Relaxed point defects in Y4C7 (P21/c)

Each is one defect in a periodic cell, named by the atoms that it adds and removes. Nearby atoms may have rearranged, and its site needn't be the most stable one. Unless it was free, the lattice is the bulk crystal's, which may come from another functional.

One interstitial Co atom (C70CoY40, charge +1, atomic moments summing to 1.8 μB), loosely relaxed in r2SCAN:
111
Lattice="-9.0584 0 6.2596 -9.5025 0 -6.2638 0 -13.7101 0" pbc="T T T"
Y -9.558 -11.42 -5.399
Y -8.547 -7.607 -4.75
Y -11.353 -0.751 -4.703
Y -7.516 -0.773 -4.669
Y -10.265 -4.587 -4.122
Y -6.551 -4.621 -4.112
C -11.372 -12.26 -3.632
C -8.523 -9.862 -3.617
C -12.156 -9.76 -3.609
C -7.416 -12.258 -3.542
C -11.677 -10.97 -3.486
C -7.908 -11.019 -3.519
C -6.63 -6.863 -3.112
C -14.027 -6.828 -3.127
C -10.317 -6.832 -3.11
C -9.414 -1.403 -2.919
C -12.682 -2.672 -2.817
C -8.98 -2.66 -2.85
C -5.296 -2.689 -2.817
C -13.103 -1.413 -2.811
C -5.711 -1.427 -2.784
C -12.179 -3.874 -2.632
C -8.487 -3.862 -2.613
C -4.765 -3.886 -2.645
Y -9.443 -12.754 -2.327
Y -6.683 -9.112 -2.133
Y -14.077 -9.043 -2.1
Y -10.385 -9.029 -2.077
Y -13.069 -12.937 -1.643
Y -5.653 -12.938 -1.618
Y -15.812 -6.092 -1.477
Y -12.103 -6.054 -1.481
Y -8.404 -6.12 -1.484
Y -4.679 -6.097 -1.493
Y -14.75 -2.251 -1.008
Y -11.011 -2.163 -1.003
Y -3.709 -2.234 -0.984
Y -7.426 -2.173 -0.947
C -9.269 -10.951 -0.485
C -16.667 -10.736 -0.496
C -12.955 -10.731 -0.512
C -5.59 -10.743 -0.486
C -1.89 -10.721 -0.507
C -8.415 -8.435 -0.352
C -8.781 -9.726 -0.311
C -16.168 -9.532 -0.29
C -12.46 -9.528 -0.303
C -5.068 -9.544 -0.301
C -1.363 -9.527 -0.309
C -15.757 -8.272 -0.281
C -12.055 -8.264 -0.291
C -4.637 -8.29 -0.308
C -0.908 -8.282 -0.293
C -11.144 -13.658 0.044
C -3.755 -13.708 -0.011
Co -9.263 -13.05 0.009
C -14.807 -0.003 -0.009
C -7.438 -0.003 0.2
C -17.661 -5.42 0.323
C -13.928 -5.389 0.333
C -10.203 -5.434 0.34
C -6.503 -5.443 0.323
C -2.806 -5.425 0.308
C -17.216 -4.17 0.31
C -9.809 -4.169 0.322
C -6.119 -4.171 0.301
C -2.393 -4.166 0.296
C -13.485 -4.136 0.312
C -16.684 -2.977 0.491
C -9.298 -2.968 0.523
C -5.63 -2.959 0.491
C -1.894 -2.962 0.485
C -12.947 -2.944 0.481
Y -14.863 -11.468 0.958
Y -3.791 -11.46 0.994
Y -11.234 -11.41 1.044
Y -7.426 -11.417 1.11
Y -13.888 -7.596 1.51
Y -10.16 -7.632 1.513
Y -6.442 -7.625 1.507
Y -2.746 -7.587 1.508
Y -12.899 -0.741 1.638
Y -5.496 -0.749 1.667
Y -9.143 -0.958 1.968
Y -8.172 -4.676 2.117
Y -11.888 -4.607 2.14
Y -4.464 -4.6 2.125
C -13.802 -9.81 2.632
C -10.071 -9.832 2.656
C -6.336 -9.788 2.694
C -5.435 -12.257 2.842
C -13.302 -11.012 2.844
C -12.881 -12.271 2.855
C -9.116 -12.284 2.936
C -9.564 -11.037 2.882
C -5.818 -10.989 2.887
C -8.235 -6.869 3.129
C -11.948 -6.849 3.136
C -10.638 -2.694 3.488
C -6.898 -2.717 3.468
C -11.09 -1.443 3.507
C -7.278 -1.446 3.546
C -10.075 -3.875 3.628
C -6.392 -3.919 3.619
Y -12.026 -9.082 4.123
Y -8.297 -9.1 4.147
Y -11.021 -12.937 4.621
Y -7.243 -12.956 4.653
Y -10.02 -6.102 4.763
Y -9.004 -2.259 5.328
C -9.058 -13.699 6.253

One interstitial Co atom (C70CoY40, atomic moments summing to 1 μB), loosely relaxed in r2SCAN:
111
Lattice="-9.0584 0 6.2596 -9.5025 0 -6.2638 0 -13.7101 0" pbc="T T T"
Y -9.552 -11.47 -5.277
Y -8.545 -7.612 -4.748
Y -11.274 -0.75 -4.681
Y -7.617 -0.743 -4.68
Y -10.281 -4.627 -4.137
Y -6.57 -4.622 -4.128
C -12.171 -9.815 -3.619
C -8.465 -9.815 -3.612
C -11.217 -12.269 -3.455
C -7.511 -12.27 -3.471
C -11.648 -11.013 -3.442
C -7.939 -11.013 -3.443
C -6.622 -6.856 -3.114
C -10.333 -6.849 -3.108
C -12.725 -2.692 -2.867
C -8.981 -2.674 -2.857
C -9.374 -1.405 -2.874
C -5.297 -2.709 -2.834
C -13.11 -1.421 -2.844
C -5.696 -1.441 -2.837
C -12.222 -3.894 -2.666
C -8.516 -3.886 -2.625
C -4.807 -3.915 -2.623
Y -14.103 -9.08 -2.125
Y -10.395 -9.086 -2.122
Y -6.691 -9.087 -2.117
Y -13.077 -12.934 -1.681
Y -9.328 -12.923 -1.668
Y -5.621 -12.947 -1.657
Y -15.828 -6.089 -1.485
Y -12.119 -6.064 -1.478
Y -8.409 -6.089 -1.477
Y -4.705 -6.109 -1.47
Y -11.04 -2.192 -1.152
Y -3.635 -2.243 -1.051
Y -14.749 -2.282 -1.008
Y -7.36 -2.223 -1.016
C -1.841 -10.776 -0.502
C -16.699 -10.737 -0.506
C -12.969 -10.742 -0.495
C -9.27 -10.745 -0.494
C -5.538 -10.749 -0.509
C -1.333 -9.575 -0.294
C -16.187 -9.536 -0.307
C -12.471 -9.535 -0.297
C -8.767 -9.541 -0.301
C -5.047 -9.543 -0.297
C -15.758 -8.282 -0.296
C -12.067 -8.27 -0.305
C -8.346 -8.284 -0.299
C -4.638 -8.283 -0.287
C -0.906 -8.322 -0.272
C -14.862 -13.693 -0.045
C -7.38 -13.68 -0.042
C -11.123 -0.01 -0.009
C -3.68 -0.005 -0.039
C -10.212 -5.416 0.343
C -6.541 -5.4 0.33
C -2.806 -5.419 0.335
C -13.941 -5.331 0.302
C -17.234 -4.164 0.299
C -2.388 -4.158 0.3
C -13.424 -4.104 0.343
C -9.883 -4.126 0.345
C -6.109 -4.145 0.299
C -17.64 -5.428 0.352
C -16.714 -2.963 0.453
C -5.569 -2.952 0.461
C -1.872 -2.957 0.47
C -12.855 -2.919 0.529
C -9.38 -2.898 0.506
Y -11.179 -11.469 0.987
Y -3.749 -11.479 0.977
Y -14.923 -11.432 0.973
Y -7.444 -11.427 0.966
Y -13.905 -7.61 1.513
Y -10.176 -7.62 1.517
Y -6.469 -7.603 1.521
Y -2.752 -7.609 1.521
Co -11.13 -2.283 1.581
Y -5.441 -0.754 1.604
Y -9.062 -0.654 1.599
Y -13.094 -0.621 1.578
Y -4.496 -4.63 2.121
Y -11.914 -4.737 2.208
Y -8.233 -4.638 2.163
C -13.837 -9.793 2.634
C -10.105 -9.808 2.643
C -6.374 -9.812 2.644
C -5.424 -12.267 2.796
C -12.859 -12.232 2.807
C -9.108 -12.239 2.809
C -13.305 -10.984 2.812
C -9.565 -10.995 2.819
C -5.849 -11.01 2.818
C -4.548 -6.852 3.139
C -11.986 -6.928 3.177
C -8.238 -6.878 3.154
C -10.623 -2.84 3.342
C -6.891 -2.689 3.413
C -10.937 -1.488 3.408
C -7.294 -1.425 3.409
C -6.404 -3.899 3.615
C -10.094 -4.014 3.736
Y -8.31 -9.105 4.138
Y -12.038 -9.126 4.151
Y -10.947 -12.969 4.603
Y -7.254 -12.954 4.607
Y -10.026 -6.127 4.801
Y -9.007 -2.257 5.177
C -9.053 -13.707 6.241

One interstitial Co atom (C70CoY40, charge +2, atomic moments summing to 2.5 μB), loosely relaxed in r2SCAN:
111
Lattice="-9.0584 0 6.2596 -9.5025 0 -6.2638 0 -13.7101 0" pbc="T T T"
C -9.5 -13.688 -6.262
Y -9.564 -11.403 -5.401
Y -8.55 -7.588 -4.756
Y -7.522 -0.769 -4.671
Y -11.353 -0.744 -4.702
Y -10.261 -4.576 -4.13
Y -6.552 -4.606 -4.112
C -11.382 -12.253 -3.631
C -8.52 -9.854 -3.613
C -12.161 -9.752 -3.608
C -7.416 -12.251 -3.543
C -11.684 -10.962 -3.486
C -7.904 -11.011 -3.518
C -6.628 -6.859 -3.119
C -14.031 -6.824 -3.123
C -10.316 -6.83 -3.098
C -8.986 -2.652 -2.852
C -9.426 -1.398 -2.928
C -12.678 -2.662 -2.813
C -5.298 -2.679 -2.815
C -13.107 -1.405 -2.811
C -5.718 -1.417 -2.785
C -12.176 -3.863 -2.626
C -8.488 -3.852 -2.61
C -4.763 -3.873 -2.643
Y -9.454 -12.728 -2.341
Y -6.676 -9.096 -2.136
Y -14.069 -9.022 -2.093
Y -10.39 -9.026 -2.089
Y -13.098 -12.915 -1.67
Y -5.661 -12.922 -1.617
Y -15.804 -6.073 -1.474
Y -8.388 -6.099 -1.49
Y -4.684 -6.085 -1.489
Y -12.101 -6.035 -1.474
Y -14.75 -2.245 -1.004
Y -7.437 -2.159 -0.954
Y -3.713 -2.224 -0.976
Y -11.01 -2.145 -0.998
C -9.288 -10.965 -0.498
C -16.665 -10.727 -0.493
C -12.942 -10.738 -0.508
C -5.607 -10.738 -0.476
C -1.894 -10.711 -0.51
C -8.798 -9.739 -0.327
C -16.163 -9.524 -0.287
C -12.452 -9.53 -0.303
C -5.081 -9.539 -0.297
C -1.366 -9.517 -0.308
C -8.413 -8.459 -0.334
C -15.755 -8.262 -0.28
C -12.055 -8.264 -0.294
C -4.645 -8.286 -0.313
C -0.911 -8.272 -0.292
C -14.788 -13.703 -0.009
C -3.771 -13.69 -0.006
Co -9.219 -13.093 -0.001
C -11.044 -13.659 0.072
C -7.44 -13.703 0.189
C -17.66 -5.411 0.319
C -13.925 -5.378 0.336
C -10.194 -5.429 0.339
C -6.502 -5.437 0.324
C -2.809 -5.415 0.308
C -17.213 -4.163 0.309
C -9.806 -4.163 0.322
C -6.125 -4.163 0.302
C -2.397 -4.156 0.296
C -13.479 -4.126 0.313
C -16.681 -2.969 0.491
C -9.301 -2.959 0.526
C -1.899 -2.951 0.487
C -12.939 -2.934 0.48
C -5.644 -2.947 0.495
Y -14.859 -11.464 0.96
Y -3.796 -11.44 0.996
Y -11.242 -11.379 1.082
Y -7.452 -11.346 1.14
Y -13.874 -7.58 1.507
Y -10.156 -7.614 1.524
Y -6.422 -7.603 1.53
Y -2.744 -7.576 1.507
Y -12.931 -0.755 1.658
Y -5.49 -0.742 1.673
Y -9.168 -0.982 2.011
Y -8.167 -4.659 2.117
Y -11.882 -4.595 2.139
Y -4.464 -4.586 2.125
C -13.788 -9.805 2.633
C -10.055 -9.826 2.647
C -6.327 -9.784 2.705
C -12.882 -12.272 2.848
C -5.438 -12.257 2.847
C -13.297 -11.009 2.848
C -9.125 -12.285 2.942
C -9.557 -11.034 2.889
C -5.813 -10.986 2.899
C -8.238 -6.855 3.135
C -11.949 -6.838 3.141
C -10.643 -2.687 3.499
C -6.898 -2.704 3.471
C -11.106 -1.438 3.515
C -7.284 -1.434 3.545
C -10.066 -3.861 3.631
C -6.389 -3.903 3.621
Y -12.017 -9.064 4.129
Y -8.295 -9.076 4.163
Y -11.028 -12.935 4.635
Y -7.263 -12.95 4.654
Y -10.022 -6.085 4.772
Y -9 -2.252 5.341

One interstitial Co atom (C140CoY80, charge +3, atomic moments summing to 1.8 μB), relaxed in r2SCAN:
221
Lattice="7.8684 0 12.525 5.3462 -13.7101 -6.2604 5.3462 13.7101 -6.2604" pbc="T T T"
C 8.956 1.437 -9.688
C 8.587 2.708 -9.616
C 10.764 -1.436 -9.11
C 7.995 -3.919 -8.927
Y 9.836 4.674 -8.368
Y 10.838 0.764 -7.935
Y 8.078 -6.116 -7.76
Y 7.132 0.751 -7.836
Y 8.081 7.631 -7.752
Y 9.102 -2.252 -7.285
C 10.897 2.983 -6.773
C 7.181 2.977 -6.715
C 7.71 -9.554 -6.553
C 8.143 -8.3 -6.561
C 11.428 4.175 -6.568
C 8.147 5.426 -6.559
C 7.717 4.169 -6.537
C 9.045 -0.009 -6.282
C 12.772 0.007 -6.323
C 5.337 -0.022 -6.215
C 6.246 -5.425 -5.965
C 9.962 -5.432 -5.957
C 6.691 -4.177 -5.96
C 10.391 -4.179 -5.988
C 6.239 8.293 -5.961
C 6.662 9.552 -5.977
C 7.21 -2.978 -5.767
C 10.913 -2.98 -5.819
C 7.18 10.75 -5.793
Y 12.73 2.267 -5.424
Y 5.281 -11.462 -5.256
Y 8.991 2.233 -5.278
Y 5.271 2.236 -5.231
Y 6.33 -7.609 -4.761
Y 10.039 -7.615 -4.765
Y 6.311 6.095 -4.768
Y 10.019 6.117 -4.767
Y 10.917 -0.773 -4.735
Y 14.735 -0.787 -4.717
Y 7.245 -0.771 -4.62
Y 12.018 -4.608 -4.15
Y 4.566 9.077 -4.159
Y 4.599 -4.601 -4.134
Y 8.323 -4.608 -4.131
Y 8.286 9.099 -4.149
C 6.397 -9.812 -3.609
C 10.903 1.436 -3.636
C 14.867 1.438 -3.563
C 6.386 3.887 -3.598
C 10.093 3.928 -3.609
C 7.326 -12.275 -3.457
C 10.587 2.723 -3.491
C 14.372 2.675 -3.534
C 6.91 -11.013 -3.432
C 3.609 1.424 -3.418
C 7.327 1.431 -3.432
C 3.185 2.681 -3.41
C 6.905 2.692 -3.414
C 4.518 -6.844 -3.146
C 8.25 -6.843 -3.128
C 11.95 6.84 -3.125
C 4.522 6.851 -3.132
C 8.236 6.862 -3.131
C 13.288 -2.653 -2.88
C 12.846 -1.399 -2.936
C 5.843 11.016 -2.861
C 5.872 -2.691 -2.829
C 9.599 -2.67 -2.825
C 5.428 -1.441 -2.82
C 9.167 -1.414 -2.815
C 2.67 -3.889 -2.654
C 6.401 -3.887 -2.653
C 6.36 9.819 -2.674
C 10.086 9.812 -2.666
C 10.12 -3.866 -2.641
C 13.8 -3.845 -2.649
Y 12.835 0.943 -2.374
Y 8.192 -9.077 -2.138
Y 4.462 4.614 -2.121
Y 8.168 4.644 -2.125
Y 11.878 4.664 -2.106
Y 9.117 0.805 -1.71
Y 1.78 0.756 -1.631
Y 5.468 0.764 -1.644
Y 16.651 0.785 -1.64
Y 6.47 -6.071 -1.495
Y 10.176 -6.081 -1.496
Y 6.434 7.617 -1.509
Y 10.145 7.627 -1.5
Y 3.767 -2.245 -1.005
Y 7.512 -2.24 -1.01
Y 11.251 -2.165 -1.021
Y 14.837 -2.173 -0.977
Y 7.486 11.458 -1.044
C 9.317 -10.748 -0.528
C 12.994 2.701 -0.485
C 9.289 2.943 -0.505
C 1.843 2.958 -0.479
C 5.567 2.959 -0.483
C 9.819 -9.545 -0.315
C 6.523 -8.284 -0.308
C 10.232 -8.286 -0.306
C 13.479 3.933 -0.323
C 9.798 4.148 -0.319
C 6.087 4.158 -0.298
C 13.847 5.214 -0.337
C 6.516 5.414 -0.308
C 10.224 5.403 -0.302
C 3.712 -0.002 -0.003
C 7.475 0.002 -0.007
C 18.502 0.012 -0.004
Co 13.01 0.699 -0.01
C 11.285 0.013 0.108
C 14.755 0.01 0.175
C 4.618 -5.41 0.299
C 8.347 -5.4 0.321
C 12.055 -5.425 0.327
C 5.054 -4.156 0.287
C 12.451 -4.162 0.309
C 8.787 -4.146 0.295
C 8.325 8.28 0.304
C 12.05 8.264 0.303
C 8.759 9.533 0.275
C 9.284 10.73 0.441
C 5.581 -2.962 0.469
C 9.323 -2.953 0.47
C 12.968 -2.961 0.503
C 16.639 -2.94 0.471
Y 11.122 -11.488 0.931
Y 3.647 2.246 1.001
Y 7.359 2.242 0.997
Y 11.001 2.347 1.115
Y 14.829 2.346 1.16
Y 8.386 -7.606 1.494
Y 12.106 -7.632 1.494
Y 8.401 6.102 1.505
Y 12.125 6.093 1.53
Y 1.922 -0.762 1.626
Y 5.63 -0.762 1.616
Y 9.326 -0.768 1.658
Y 16.789 -0.766 1.677
Y 13.098 -0.974 1.985
Y 14.084 -4.685 2.11
Y 6.667 -4.604 2.122
Y 10.376 -4.626 2.133
Y 10.385 9.099 2.112
C 8.401 -9.881 2.64
C 12.166 -9.834 2.64
C 4.771 3.888 2.645
C 8.499 3.878 2.637
C 12.206 3.873 2.655
C 15.931 3.908 2.72
C 12.678 -11.033 2.836
C 5.711 1.429 2.803
C 9.403 1.41 2.838
C 5.286 2.687 2.823
C 8.981 2.671 2.849
C 12.71 2.665 2.905
C 13.145 1.42 2.963
C 10.3 -6.886 3.135
C 14.02 -6.878 3.132
C 6.62 6.866 3.137
C 10.316 6.857 3.129
C 14.022 6.854 3.124
C 4.23 -2.698 3.398
C 7.96 -2.721 3.425
C 15.348 -2.722 3.447
C 7.53 -1.464 3.412
C 3.799 -1.444 3.395
C 11.62 11.029 3.443
C 11.628 -2.704 3.482
C 11.173 -1.453 3.506
C 14.965 -1.449 3.532
C 11.193 12.289 3.473
C 8.459 -3.925 3.63
C 12.192 -3.885 3.615
C 12.159 9.837 3.604
Y 10.252 -9.125 4.114
Y 13.961 -9.118 4.135
Y 6.554 4.621 4.133
Y 10.264 4.623 4.15
Y 13.968 4.625 4.171
Y 3.884 0.749 4.573
Y 7.59 0.741 4.618
Y 11.278 0.751 4.692
Y 8.521 -6.13 4.761
Y 12.237 -6.121 4.767
Y 8.534 7.623 4.752
Y 12.239 7.623 4.763
Y 5.867 -2.263 5.223
Y 9.538 -2.251 5.297
Y 13.256 -2.272 5.339
Y 13.238 11.479 5.262
C 11.327 -10.761 5.8
C 7.685 2.957 5.753
C 11.352 2.967 5.806
C 8.592 5.425 5.948
C 11.845 -9.558 5.976
C 12.279 -8.307 5.955
C 8.184 4.163 5.952
C 11.875 4.165 5.982
C 12.302 5.422 5.963
C 5.805 -0.019 6.218
C 9.492 -0.017 6.293
C 10.799 9.559 6.546
C 10.394 -5.453 6.56
C 7.119 -4.186 6.555
C 10.818 -4.196 6.56
C 10.413 8.289 6.573
C 7.617 -2.98 6.749
C 11.328 -2.994 6.76
Y 9.433 2.231 7.284
Y 10.506 -7.607 7.801
Y 10.48 6.076 7.756
Y 7.705 -0.782 7.907
Y 11.401 -0.773 7.925
Y 8.746 -4.618 8.387
C 10.54 3.88 8.922
C 7.766 1.423 9.108
C 10.007 -2.694 9.698
C 9.57 -1.442 9.714
